Relaxed structures: Cmcm HfGe2(010) on Fm-3m Cu(110)

2 cells of HfGe2(010) on 3 of Cu(110), with [001] along [001]; the film is strained by +0.2% and −4.4% in the plane and +2.2% along its normal. The learned potential PET-MAD placed the film on the substrate, for up to three pairs of terminations. DFT then relaxed up to 6 Å on each side of the interface, with the rest of the substrate held and the rest of the film rigid, and the same atoms of each slab alone.

The interface (30 Cu, 16 Ge and 8 Hf atoms), relaxed in r2SCAN+rVV10:
54
Lattice="0 3.5694 0 -7.5718 0 0 0 0 40.32" pbc="T T F"
Cu -6.306 1.783 7.286
Cu -3.782 1.783 7.286
Cu -1.258 1.783 7.286
Cu -7.568 3.568 8.422
Cu -5.044 3.568 8.422
Cu -2.52 3.568 8.422
Cu -6.305 1.785 9.719
Cu -3.781 1.785 9.719
Cu -1.257 1.785 9.719
Cu -7.57 0 10.954
Cu -5.046 0 10.954
Cu -2.523 0 10.954
Cu -6.31 1.785 12.192
Cu -3.786 1.785 12.192
Cu -1.262 1.785 12.192
Cu -2.528 0 13.448
Cu 0 0 13.448
Cu -5.05 0 13.469
Cu -6.305 1.784 14.735
Cu -3.8 1.784 14.734
Cu -1.267 1.784 14.702
Cu -7.568 3.569 15.93
Cu -2.541 3.569 15.93
Cu -5.055 3.569 16.002
Cu -1.271 1.784 17.199
Cu -6.289 1.784 17.308
Cu -3.824 1.784 17.307
Cu -2.523 3.568 18.346
Cu -0.02 3.569 18.346
Cu -5.058 3.568 18.611
Hf -6.843 1.784 20.26
Hf -3.274 1.784 20.26
Ge -1.272 3.568 20.46
Ge -5.059 3.568 21.086
Ge -1.273 1.783 22.405
Ge -5.059 1.784 22.871
Hf -6.994 3.568 23.406
Hf -3.124 3.568 23.407
Ge -6.953 1.783 25.609
Ge -3.167 1.783 25.609
Ge -5.058 3.568 25.578
Ge -1.272 3.568 25.578
Hf -5.06 1.784 27.77
Hf -1.274 1.784 27.77
Ge -6.953 0 28.518
Ge -3.167 0 28.518
Ge -6.956 1.782 30.395
Ge -3.17 1.782 30.395
Hf -5.063 3.566 30.831
Hf -1.277 3.566 30.831
Ge -6.958 0.001 33.141
Ge -3.173 0.001 33.141
Ge -5.064 1.789 33.154
Ge -1.278 1.789 33.154

The strained slab of Cmcm HfGe2(010) alone (16 Ge and 8 Hf atoms), relaxed in r2SCAN+rVV10:
24
Lattice="0 3.5694 0 -7.5718 0 0 0 0 25.92" pbc="T T F"
Ge -5.06 0 6.338
Ge -1.275 0 6.34
Hf -6.953 1.784 6.611
Hf -3.168 1.784 6.611
Ge -5.061 1.784 8.663
Ge -1.275 1.784 8.663
Hf -6.954 3.569 9.577
Hf -3.168 3.569 9.577
Ge -5.06 3.568 11.722
Ge -1.274 3.568 11.722
Ge -6.955 1.784 11.753
Ge -3.169 1.784 11.753
Hf -5.062 1.784 13.914
Hf -1.276 1.784 13.914
Ge -6.955 0 14.662
Ge -3.169 0 14.662
Ge -6.958 1.782 16.539
Ge -3.172 1.782 16.539
Hf -5.065 3.566 16.975
Hf -1.279 3.566 16.975
Ge -6.96 0.002 19.285
Ge -3.174 0.002 19.285
Ge -5.065 1.789 19.298
Ge -1.279 1.789 19.298

The interface (30 Cu, 16 Ge and 8 Hf atoms), relaxed in r2SCAN+rVV10:
54
Lattice="0 3.5694 0 -7.5718 0 0 0 0 40.32" pbc="T T F"
Cu -6.306 1.783 7.22
Cu -3.782 1.783 7.22
Cu -1.258 1.783 7.22
Cu -7.568 3.568 8.355
Cu -5.044 3.568 8.355
Cu -2.52 3.568 8.355
Cu -6.305 1.785 9.652
Cu -3.781 1.785 9.652
Cu -1.257 1.785 9.652
Cu -7.57 0 10.887
Cu -5.046 0 10.887
Cu -2.523 0 10.887
Cu -6.31 1.785 12.126
Cu -3.786 1.785 12.126
Cu -1.262 1.785 12.126
Cu -7.569 0 13.377
Cu -5.048 0 13.421
Cu -2.526 0 13.376
Cu -1.261 1.785 14.621
Cu -6.306 1.785 14.659
Cu -3.788 1.785 14.658
Cu -7.559 0 15.871
Cu -2.531 0 15.87
Cu -5.045 0 15.973
Cu -1.256 1.785 17.109
Cu -6.266 1.785 17.19
Cu -3.819 1.785 17.189
Cu -7.565 0 18.29
Cu -2.517 0 18.287
Cu -5.04 0.001 18.647
Ge -1.252 1.785 19.768
Ge -5.037 1.785 20.434
Ge -6.922 0.001 20.536
Ge -3.152 0.001 20.534
Hf -6.903 1.785 22.657
Hf -3.165 1.785 22.654
Ge -1.248 0.001 23.312
Ge -5.034 0.001 23.364
Ge -5.033 1.785 25.144
Ge -1.247 1.785 25.144
Hf -6.927 0 25.896
Hf -3.141 0 25.896
Ge -5.034 0 28.056
Ge -1.248 0 28.056
Ge -6.929 1.784 28.087
Ge -3.143 1.784 28.087
Hf -5.034 1.783 30.216
Hf -1.249 1.783 30.216
Ge -6.928 3.568 31.068
Ge -3.143 3.568 31.068
Hf -5.037 3.565 33.031
Hf -1.251 3.565 33.031
Ge -6.929 1.78 33.186
Ge -3.143 1.78 33.186

The strained slab of Cmcm HfGe2(010) alone (16 Ge and 8 Hf atoms), relaxed in r2SCAN+rVV10:
24
Lattice="0 3.5694 0 -7.5718 0 0 0 0 25.92" pbc="T T F"
Ge -5.019 1.788 6.46
Ge -1.233 1.788 6.463
Ge -6.913 0.004 6.597
Ge -3.124 0.004 6.596
Hf -6.911 1.787 8.921
Hf -3.126 1.787 8.921
Ge -5.018 0.003 9.378
Ge -1.232 0.003 9.379
Ge -5.018 1.787 11.258
Ge -1.232 1.787 11.258
Hf -6.912 0.002 12.011
Hf -3.126 0.002 12.011
Ge -5.018 0.001 14.17
Ge -1.232 0.001 14.17
Ge -6.913 1.786 14.201
Ge -3.127 1.786 14.201
Hf -5.019 1.784 16.331
Hf -1.233 1.784 16.331
Ge -6.913 0 17.183
Ge -3.127 0 17.183
Hf -5.022 3.567 19.146
Hf -1.236 3.567 19.146
Ge -6.913 1.782 19.3
Ge -3.127 1.782 19.3
